Relaxed surfaces of CaTa4O11 (P6322)

Miller indices refer to the conventional cell with roughly a = 6.2 Å, c = 12.3 Å. A slab's termination, or an adsorbate's site, needn't be the most stable one. Unless it was free, the lattice is the bulk crystal's, which may come from another functional.

A (11-20) slab (8 Ca, 88 O and 32 Ta atoms), relaxed in r2SCAN:
128
Lattice="10.7755 0 0 0 12.2876 0 0 0 29.0442" pbc="T T F"
O 7.002 0.045 7.591
O 3.773 12.242 7.591
O 0 0 8.269
Ta 5.388 0 8.562
Ta 8.832 0.157 8.742
O 8.701 1.936 8.696
O 2.075 10.351 8.696
Ta 1.944 12.13 8.742
O 2.421 1.97 8.867
O 8.354 10.318 8.867
O 5.178 1.904 9.187
O 5.598 10.384 9.187
O 7.329 5.629 9.724
O 3.446 6.659 9.724
Ta 3.604 2.835 9.943
Ca 7.189 3.133 9.856
Ca 3.587 9.154 9.856
Ta 7.172 9.452 9.943
O 7.051 0.237 9.994
O 5.009 4.357 10.014
O 5.767 7.931 10.014
O 3.724 12.051 9.994
O 0 6.144 10.428
O 2.335 4.278 10.512
O 8.44 8.01 10.512
O 1.361 0.029 10.648
Ta 5.388 6.144 10.619
O 9.415 12.259 10.648
Ta 1.964 6.137 10.824
Ta 8.811 6.15 10.824
O 8.837 4.205 11.36
O 1.938 8.083 11.36
O 3.411 2 11.614
O 7.364 10.288 11.614
O 5.388 0 11.888
Ta 7.306 0.054 11.871
Ta 3.469 12.234 11.871
Ta 0 0 12.049
O 7.675 1.946 12.008
O 3.1 10.342 12.008
O 4.065 6.101 12.08
O 6.711 6.187 12.08
O 10.471 1.898 12.436
O 0.305 10.39 12.436
O 1.721 5.742 12.729
O 9.054 6.546 12.729
Ta 8.988 3.112 12.943
Ta 1.788 9.175 12.943
O 1.788 0.392 13.016
O 8.987 11.896 13.016
Ca 1.75 3 13.051
Ca 9.025 9.288 13.051
O 10.505 4.241 13.563
O 0.271 8.047 13.563
O 6.839 0.058 13.912
O 7.719 4.263 13.912
Ta 0 6.144 13.928
O 3.056 8.024 13.912
O 3.937 12.23 13.912
Ta 3.457 6.085 14
Ta 7.318 6.202 14
O 3.326 4.203 14.417
O 5.388 6.144 14.355
O 7.45 8.084 14.417
O 8.713 1.941 14.627
O 2.062 10.347 14.627
O 0 0 14.69
Ta 8.845 0.059 15.044
Ta 1.93 12.229 15.044
Ta 5.388 0 15.116
O 2.331 1.881 15.133
O 1.451 6.086 15.132
O 9.325 6.202 15.132
O 8.444 10.407 15.133
O 5.117 1.903 15.482
O 5.658 10.384 15.482
Ca 7.138 3.144 15.993
O 7.176 5.752 16.028
O 3.6 6.535 16.028
Ca 3.638 9.143 15.993
Ta 3.6 3.032 16.102
Ta 7.176 9.256 16.102
O 7.109 0.402 16.315
O 3.667 11.885 16.315
O 5.083 4.246 16.609
O 5.692 8.042 16.609
O 9.453 0.043 16.964
O 2.287 4.198 17.036
Ta 5.388 6.144 16.995
O 8.488 8.09 17.036
O 1.323 12.245 16.964
O 0 6.144 17.156
Ta 1.918 6.09 17.173
Ta 8.857 6.198 17.173
O 8.799 4.144 17.43
O 1.976 8.143 17.43
O 3.45 1.939 17.685
O 7.326 10.348 17.685
Ta 7.352 0.006 18.22
Ta 3.423 12.281 18.22
Ta 0 0 18.425
O 6.748 6.115 18.396
O 4.027 6.173 18.396
O 7.723 1.866 18.533
O 3.052 10.421 18.533
O 5.388 0 18.617
O 10.397 1.787 19.03
O 1.664 5.907 19.05
O 9.112 6.38 19.05
O 0.379 10.501 19.03
Ta 8.991 3.309 19.101
Ta 1.784 8.979 19.101
Ca 1.801 3.011 19.188
Ca 8.975 9.277 19.188
O 1.942 0.515 19.32
O 8.834 11.772 19.32
O 10.566 4.24 19.857
O 0.21 8.047 19.857
O 7.809 4.174 20.177
O 2.967 8.114 20.177
O 3.313 4.208 20.348
Ta 3.444 5.986 20.302
Ta 7.331 6.301 20.302
O 7.462 8.08 20.348
Ta 0 6.144 20.483
O 5.388 6.144 20.776
O 1.615 6.099 21.453
O 9.161 6.189 21.453

A (10-10) slab (4 Ca, 44 O and 16 Ta atoms), relaxed in r2SCAN:
64
Lattice="6.2212 0 0 0 12.2876 0 0 0 25.0871" pbc="T T F"
O 1.779 1.692 7.441
O 4.442 4.452 7.441
O 5.041 8.019 7.473
O 1.18 10.413 7.473
O 5.91 0.327 8.042
O 0.312 5.817 8.042
Ta 1.709 0.023 8.108
Ca 0 3.072 8.091
Ta 4.512 6.12 8.108
Ta 0 9.216 8.331
O 2.697 6.319 8.68
O 3.525 12.112 8.68
O 0.877 8.168 9.564
O 5.344 10.263 9.564
Ta 5.119 0.052 9.745
Ta 1.102 6.092 9.745
O 1.291 0.007 9.947
O 4.93 6.137 9.947
O 5.46 1.949 10.122
O 0.761 4.195 10.122
O 3.699 0.063 11.32
O 2.522 6.081 11.32
Ta 0 3.072 11.591
O 0.218 6.642 11.575
O 6.003 11.79 11.575
O 1.535 1.915 11.825
O 4.686 4.229 11.825
Ca 0 9.216 11.824
Ta 4.462 6.183 11.927
Ta 1.759 12.249 11.927
O 4.156 8.087 12.203
O 2.065 10.344 12.203
O 5.176 1.943 12.884
O 1.045 4.201 12.884
Ta 4.87 0.039 13.16
Ta 1.352 6.105 13.16
Ca 3.111 3.072 13.263
O 1.576 8.058 13.262
O 4.646 10.373 13.262
O 2.893 0.498 13.512
O 3.329 5.646 13.512
Ta 3.111 9.216 13.496
O 5.632 6.207 13.767
O 0.589 12.225 13.767
O 3.871 8.093 14.965
O 2.35 10.339 14.965
O 1.82 6.15 15.141
O 4.402 12.281 15.141
Ta 4.213 6.196 15.342
Ta 2.008 12.235 15.342
O 2.233 2.025 15.523
O 3.988 4.119 15.523
O 0.414 0.175 16.407
O 5.807 5.969 16.407
Ta 3.111 3.072 16.756
Ta 1.401 6.167 16.979
O 3.422 6.471 17.045
Ca 3.111 9.216 16.996
O 2.799 11.96 17.045
Ta 4.82 12.264 16.979
O 4.291 1.875 17.614
O 1.93 4.269 17.614
O 1.332 7.836 17.646
O 4.889 10.595 17.646

A (21-30) slab (12 Ca, 132 O and 48 Ta atoms), relaxed in r2SCAN with the first 92 atoms held:
192
Lattice="12.2876 0 0 0 16.4598 0 0 0 28.9609" pbc="T T F"
O 1.914 12.524 11.821
O 0 2.62 11.926
O 10.374 11.947 11.932
O 8.057 3.664 11.978
O 0 6.765 11.961
Ta 0 8.74 12.002
O 10.374 9.16 12.026
Ta 3.072 14.108 12.105
O 6.562 14.108 12.105
Ca 9.216 14.108 12.105
O 11.87 14.108 12.105
Ta 6.144 3.283 12.156
O 0 0.02 12.427
O 10.374 4.758 12.356
O 4.23 3.472 12.532
O 6.144 8.21 12.461
Ta 0 4.947 12.732
O 0.418 10.581 12.783
Ca 3.072 10.581 12.783
O 5.726 10.581 12.783
Ta 9.216 10.581 12.783
O 6.144 1.465 12.927
O 1.914 4.565 12.911
O 4.23 15.529 12.862
Ta 6.144 15.949 12.886
O 6.144 5.61 12.962
O 4.23 12.742 12.957
O 8.057 12.166 13.067
Ta 6.144 12.511 13.308
O 8.057 15.913 13.305
Ta 0 1.597 13.616
O 1.914 14.655 13.619
O 1.914 1.942 13.857
O 10.374 1.366 13.968
O 0 8.499 13.963
O 8.057 9.543 14.014
O 0 12.644 13.997
Ta 0 14.619 14.038
Ta 3.072 3.527 14.141
O 6.562 3.527 14.141
Ca 9.216 3.527 14.141
O 11.87 3.527 14.141
O 10.374 15.039 14.063
Ta 6.144 9.162 14.192
O 10.374 10.636 14.393
O 0 5.898 14.463
O 6.144 14.088 14.498
O 4.23 9.351 14.568
O 0.418 0 14.82
Ca 3.072 0 14.82
O 5.726 0 14.82
Ta 9.216 0 14.82
Ta 0 10.825 14.769
O 4.23 4.948 14.898
Ta 6.144 5.368 14.922
O 1.914 10.444 14.947
O 4.23 2.161 14.993
O 6.144 7.343 14.964
O 6.144 11.488 14.998
O 8.057 1.585 15.104
Ta 6.144 1.93 15.345
O 8.057 5.332 15.342
O 1.914 4.074 15.655
Ta 0 7.476 15.653
O 1.914 7.821 15.893
O 0 2.062 16.034
O 10.374 7.245 16.004
O 0 14.377 15.999
Ta 0 4.038 16.075
O 10.374 4.458 16.099
O 8.057 15.421 16.05
Ta 3.072 9.406 16.177
O 6.562 9.406 16.177
Ca 9.216 9.406 16.177
O 11.87 9.406 16.177
Ta 6.144 15.04 16.229
O 10.374 0.055 16.429
O 6.144 3.507 16.534
O 0 11.777 16.5
O 4.23 15.229 16.605
Ta 0 0.244 16.805
O 0.418 5.878 16.856
Ca 3.072 5.878 16.856
O 5.726 5.878 16.856
Ta 9.216 5.878 16.856
O 4.23 10.826 16.935
O 6.144 0.907 17.035
O 4.23 8.039 17.029
Ta 6.144 11.247 16.959
O 6.144 13.222 17
O 1.914 16.322 16.983
O 8.057 7.463 17.14
O 1.76 13.541 7.587
O 12.239 11.308 7.805
O 10.346 13.973 7.776
O 12.24 7.567 7.862
Ta 0.059 13.221 8.08
O 5.719 14.032 8.4
O 4.834 0.358 8.53
O 0.023 4.466 8.456
O 8.047 16.404 8.531
O 10.288 9.457 8.582
Ca 3.391 14.878 8.618
Ta 12.073 9.514 8.686
O 0.135 15.179 8.743
O 2.004 9.171 8.864
Ta 9.259 14.963 8.916
Ta 12.283 6.222 9.181
Ta 6.373 0.674 9.369
O 1.904 6.551 9.698
O 2.006 2.962 9.775
O 10.378 6.048 9.801
O 0.026 1.028 9.894
Ta 0.229 3.008 9.931
O 10.203 3.293 9.915
O 0.012 12.936 9.904
O 8.147 13.825 9.879
O 6.585 8.197 9.985
Ca 9.263 8.182 10.128
Ta 6.107 13.535 10.063
O 11.944 8.126 10.155
Ta 2.849 8.218 10.157
O 6.125 11.668 10.283
O 6.286 2.213 10.389
O 10.274 15.448 10.368
O 0.028 10.446 10.48
O 4.272 13.928 10.547
Ta 0.107 15.734 10.535
O 4.329 6.888 10.577
O 5.652 4.673 10.718
O 7.942 6.096 10.672
O 4.246 9.598 10.655
Ca 3.092 4.701 10.772
Ta 9.387 4.654 10.786
O 0.356 4.773 10.805
O 1.973 15.181 10.813
O 6.235 16.009 10.824
Ta 6.146 9.734 10.954
Ta 6.124 6.476 11.199
O 8.065 10.029 11.294
Ta 12.281 12.156 11.64
O 2.005 8.699 11.759
O 8.149 11.288 17.201
Ta 6.137 7.831 17.321
O 1.921 9.958 17.666
Ta 12.268 13.511 17.761
Ta 0.002 10.253 18.007
O 0.091 3.978 18.137
O 8.117 4.806 18.148
O 6.5 15.214 18.156
Ta 3.243 15.332 18.175
Ca 9.236 15.286 18.189
O 11.795 15.313 18.243
O 10.39 10.389 18.306
O 1.798 13.891 18.288
Ta 6.25 4.253 18.426
O 10.415 6.059 18.414
O 10.472 13.099 18.383
O 6.172 9.541 18.481
O 0.142 1.314 18.572
O 4.13 4.539 18.592
O 12.269 8.319 18.678
Ca 3.119 11.805 18.833
Ta 8.992 11.769 18.804
O 5.8 11.861 18.806
Ta 12.251 6.452 18.897
O 4.059 0.235 19.046
Ta 6.372 0.519 19.03
O 0.442 11.79 18.976
O 6.17 2.499 19.067
O 2.003 6.162 19.082
O 6.156 7.051 19.057
O 8.149 0.565 19.185
O 4.235 13.939 19.16
O 8.047 13.436 19.263
Ta 0.229 2.853 19.592
Ta 6.139 13.765 19.78
Ta 3.115 5.024 20.045
O 8.147 10.816 20.097
O 6.278 4.808 20.218
Ca 9.535 5.109 20.343
Ta 5.93 10.473 20.275
O 10.978 3.169 20.431
O 1.903 3.583 20.43
O 4.144 10.529 20.379
O 6.166 15.521 20.505
O 11.863 5.955 20.56
Ta 6.203 6.766 20.881
O 6.096 12.42 21.099
O 4.202 6.014 21.185
O 6.095 8.679 21.156
O 7.903 6.446 21.374

A (11-22) slab (8 Ca, 88 O and 32 Ta atoms), relaxed in r2SCAN with the first 52 atoms held:
128
Lattice="10.7755 0 0 0 13.7727 0 0 0 26.4981" pbc="T T F"
O 4.064 9.212 11.156
O 6.712 9.212 11.156
Ta 5.388 2.274 11.259
Ta 1.932 2.167 11.469
Ta 8.844 2.167 11.469
O 8.436 6.902 11.482
O 0 1.981 11.838
O 5.681 4.117 11.854
Ca 3.592 5.412 11.861
Ta 7.184 5.412 11.861
O 5.681 6.706 11.869
O 0 8.843 11.885
Ca 1.796 12.298 11.861
Ta 8.98 12.298 11.861
O 8.436 3.921 12.241
Ta 1.932 8.656 12.254
Ta 8.844 8.656 12.254
Ta 5.388 8.55 12.464
O 4.064 1.611 12.567
O 6.712 1.611 12.567
O 2.046 3.692 12.695
O 8.729 10.546 12.757
O 10.482 13.07 12.901
O 1.796 0.893 13.06
O 3.592 7.78 13.06
O 2.34 10.317 13.211
O 7.727 12.874 13.288
O 8.98 1.639 13.438
O 7.184 8.525 13.438
O 5.094 10.121 13.597
O 3.341 12.645 13.741
O 7.434 5.727 13.804
O 1.324 7.807 13.931
O 9.451 7.807 13.931
Ta 0 0.868 14.034
Ta 3.456 0.762 14.244
Ta 7.319 0.762 14.244
O 3.048 5.497 14.257
O 5.388 0.575 14.613
O 0.293 2.712 14.629
Ta 1.796 4.007 14.637
Ca 8.98 4.007 14.637
O 0.293 5.301 14.644
Ta 3.592 10.893 14.637
Ca 7.184 10.893 14.637
O 5.388 7.438 14.66
O 3.048 2.516 15.016
Ta 3.456 7.251 15.029
Ta 7.319 7.251 15.029
Ta 0 7.145 15.239
O 1.324 0.206 15.342
O 9.451 0.206 15.342
O 1.571 3.671 7.413
O 9.11 4.176 7.61
O 7.455 1.849 7.798
O 5.128 13.141 7.976
O 3.223 1.583 8.195
O 5.167 3.648 8.365
O 7.389 8.446 8.389
O 1.53 10.6 8.433
O 9.188 10.61 8.422
Ta 0.087 3.897 8.517
Ta 7.626 3.43 8.62
Ta 3.339 3.465 8.601
O 3.056 8.31 8.634
O 2.909 5.408 8.957
O 0.224 5.669 8.987
O 0.301 8.178 8.969
O 5.322 10.251 9.071
Ta 3.844 13.729 9.068
Ca 7.138 13.705 9.083
Ta 1.828 7.014 9.2
Ca 8.901 7.016 9.215
Ta 7.335 9.916 9.42
Ta 10.743 10.176 9.373
Ta 3.446 10.072 9.48
O 9.406 2.932 9.672
O 3.302 12.004 9.803
O 1.289 3.159 9.867
O 7.447 5.064 9.901
O 5.182 0.644 10.215
O 7.121 2.413 10.287
O 9.009 9.157 10.331
O 7.737 11.78 10.401
O 2.378 0.581 10.547
O 3.649 3.1 10.524
O 1.817 9.884 10.7
O 10.498 11.598 10.736
O 8.692 0.332 10.974
O 2.062 7.013 11.041
O 7.449 2.405 15.457
O 3.305 9.087 15.524
O 5.111 11.594 15.763
O 7.205 13.307 15.798
O 9.037 6.318 15.974
O 7.765 8.838 15.951
O 2.349 11.411 16.097
O 3.622 0.262 16.167
O 1.733 7.005 16.211
O 10.569 8.774 16.283
O 2.059 4.354 16.597
O 6.677 6.26 16.631
O 8.69 11.187 16.695
O 4.018 6.487 16.826
Ta 8.834 13.119 17.018
Ta 5.355 13.015 17.125
Ta 1.947 13.275 17.078
Ca 3.513 2.403 17.283
Ta 7.216 2.405 17.298
Ca 1.75 9.486 17.415
Ta 9.232 9.462 17.43
O 10.71 12.941 17.427
O 5.689 1.241 17.529
O 5.611 3.749 17.511
O 8.297 4.011 17.541
O 8.444 1.108 17.864
Ta 2.238 5.989 17.879
Ta 8.727 5.953 17.897
Ta 5.474 5.522 17.981
O 2.001 0.972 18.109
O 10.554 5.77 18.133
O 3.8 12.581 18.076
O 6.917 12.591 18.065
O 8.611 7.836 18.303
O 10.516 10.05 18.522
O 2.067 7.57 18.7
O 3.722 5.242 18.888
O 6.958 5.748 19.085
